Relaxed surfaces of Hf3TeSe5 (P31m)

Miller indices refer to the conventional cell with roughly a = 6.6 Å, c = 6.4 Å. A slab's termination, or an adsorbate's site, needn't be the most stable one. Unless it was free, the lattice is the bulk crystal's, which may come from another functional.

A (0001) slab (6 Hf, 10 Se and 2 Te atoms), relaxed in r2SCAN+rVV10 with the first 6 atoms held:
18
Lattice="6.5635 0 0 -3.2818 5.6842 0 0 0 24.7355" pbc="T T F"
Se 2.169 0 10.857
Se -1.084 1.878 10.857
Se 2.197 3.806 10.857
Te 0 0 13.878
Se 3.282 1.895 14.149
Se 0 3.789 14.149
Te 0 0 7.478
Se 3.282 1.895 7.783
Se 0 3.789 7.783
Hf 4.347 0 9.329
Hf 1.108 1.92 9.329
Hf -2.173 3.765 9.329
Hf 4.341 0 15.706
Hf 1.111 1.924 15.706
Hf -2.171 3.76 15.706
Se 2.162 0 17.233
Se -1.081 1.873 17.233
Se 2.201 3.811 17.233

A (10-10) slab (18 Hf, 30 Se and 6 Te atoms), relaxed in r2SCAN+rVV10:
54
Lattice="6.5635 0 0 0 12.7566 0 0 0 32.0525" pbc="T T F"
Te 6.431 11.278 7.096
Se 2.324 1.385 7.366
Hf 4.343 0.03 7.891
Se 3.137 5.084 9.1
Hf 1.115 0.017 9.237
Se 5.663 7.714 9.163
Se 5.501 1.606 9.494
Se 3.252 11.151 9.476
Hf 1.1 6.355 9.774
Hf 4.389 6.375 11.006
Se 0.008 11.221 11.235
Se 2.178 1.499 11.28
Se 6.528 4.748 11.344
Hf 4.399 0.001 11.38
Se 2.216 7.936 11.388
Te 3.301 4.572 13.107
Se 5.429 7.849 13.127
Hf 1.064 12.739 13.148
Se 5.455 1.54 13.219
Te 3.28 10.899 13.202
Hf 1.052 6.356 13.284
Se 2.195 1.496 15.07
Se 6.558 4.776 15.088
Hf 4.389 6.358 15.064
Se 2.192 7.909 15.066
Se 6.562 11.197 15.085
Hf 4.392 12.74 15.112
Hf 1.11 6.361 16.941
Se 5.474 1.531 16.987
Se 3.28 4.818 16.967
Se 5.477 7.874 16.982
Se 3.276 11.155 16.964
Hf 1.107 12.736 16.988
Se 2.173 7.918 18.834
Hf 4.334 12.735 18.768
Se 2.148 1.471 18.925
Te 6.562 4.521 18.851
Hf 4.346 6.36 18.905
Te 0.019 10.95 18.946
Se 5.498 1.558 20.664
Hf 1.117 6.379 20.672
Se 3.246 11.127 20.709
Se 3.29 4.842 20.817
Se 5.459 7.877 20.773
Hf 1.107 12.753 21.046
Hf 4.382 12.733 22.279
Se 6.533 4.773 22.577
Se 2.219 7.984 22.558
Hf 4.397 6.395 22.815
Se 2.381 1.335 22.89
Se 6.419 11.462 22.953
Hf 1.062 6.409 24.161
Se 5.606 7.763 24.686
Te 3.149 4.899 24.957

A (2-1-13) slab (18 Hf, 30 Se and 6 Te atoms), relaxed in r2SCAN+rVV10 with the first 32 atoms held:
54
Lattice="11.3683 0 0 5.6842 11.7308 0 0 0 27.9342" pbc="T T F"
Te 5.684 5.23 11.069
Se 9.474 5.377 11.296
Se 13.263 5.377 11.296
Hf 9.445 8.046 11.422
Hf 13.291 8.046 11.422
Hf 5.684 8.087 11.396
Se 5.684 10.744 11.497
Se 9.49 10.719 11.512
Se 13.246 10.719 11.512
Te 11.368 2.475 12.853
Se 3.789 2.623 13.08
Se 7.579 2.623 13.08
Hf 3.761 5.292 13.207
Hf 7.607 5.292 13.207
Hf 11.368 5.333 13.18
Se 7.562 7.965 13.297
Se 11.368 7.989 13.281
Se 15.174 7.965 13.297
Te 11.368 11.452 14.637
Se 7.579 11.599 14.865
Se 15.158 11.599 14.865
Hf 1.923 2.538 14.991
Hf 9.445 2.538 14.991
Hf 5.684 2.579 14.964
Se 5.684 5.235 15.065
Se 9.49 5.211 15.081
Se 13.246 5.211 15.081
Te 5.684 8.698 16.422
Hf 5.684 11.555 16.749
Se 11.368 2.481 16.85
Se 3.806 2.457 16.865
Se 7.562 2.457 16.865
Te 11.368 0.073 7.935
Se 9.486 11.444 7.997
Se 13.251 11.444 7.997
Te 11.368 7.93 9.217
Se 7.568 8.126 9.457
Se 15.168 8.126 9.457
Hf 11.368 10.689 9.521
Hf 7.629 10.691 9.581
Hf 15.108 10.691 9.581
Se 9.488 8.866 16.643
Se 13.249 8.866 16.643
Hf 9.446 11.506 16.742
Hf 13.29 11.506 16.742
Hf 7.611 8.928 18.625
Hf 15.126 8.928 18.625
Hf 11.368 8.962 18.607
Se 7.566 11.494 18.691
Se 11.368 11.524 18.67
Se 15.171 11.494 18.691
Se 5.684 8.182 20.117
Se 9.493 8.179 20.156
Se 13.243 8.179 20.156

A (10-12) slab (12 Hf, 20 Se and 4 Te atoms), relaxed in r2SCAN+rVV10 with the first 16 atoms held:
36
Lattice="6.5635 0 0 0 13.0354 0 0 0 27.8897" pbc="T T F"
Hf 1.11 11.36 11.653
Te 3.282 7.185 11.899
Se 2.169 0.749 12.046
Hf 4.392 9.757 12.553
Se 5.479 12.147 12.965
Se 0 5.665 13.063
Hf 1.061 8.079 13.494
Se 2.197 10.466 13.908
Se 3.282 4.013 13.99
Hf 4.392 6.402 14.434
Te 0 2.228 14.681
Se 5.45 8.828 14.827
Hf 1.11 4.799 15.334
Se 2.197 7.19 15.746
Se 3.282 0.708 15.844
Hf 4.343 3.122 16.275
Se 6.428 2.995 7.69
Se 3.241 0.836 8.432
Hf 4.377 2.979 9.1
Te 0.032 12.213 9.114
Hf 1.1 1.885 9.721
Se 2.369 4.151 10.003
Se 3.272 10.596 10.266
Hf 4.33 12.932 10.757
Se 6.56 8.966 11.215
Se 5.495 2.315 11.257
Se 6.539 12.144 16.643
Se 5.484 5.514 16.69
Hf 1.125 1.561 17.17
Se 2.172 3.909 17.628
Te 3.165 10.112 17.9
Hf 4.406 12.723 18.168
Se 5.454 2.191 18.507
Hf 1.067 11.531 18.832
Se 2.233 0.649 19.458
Se 5.604 11.711 20.262
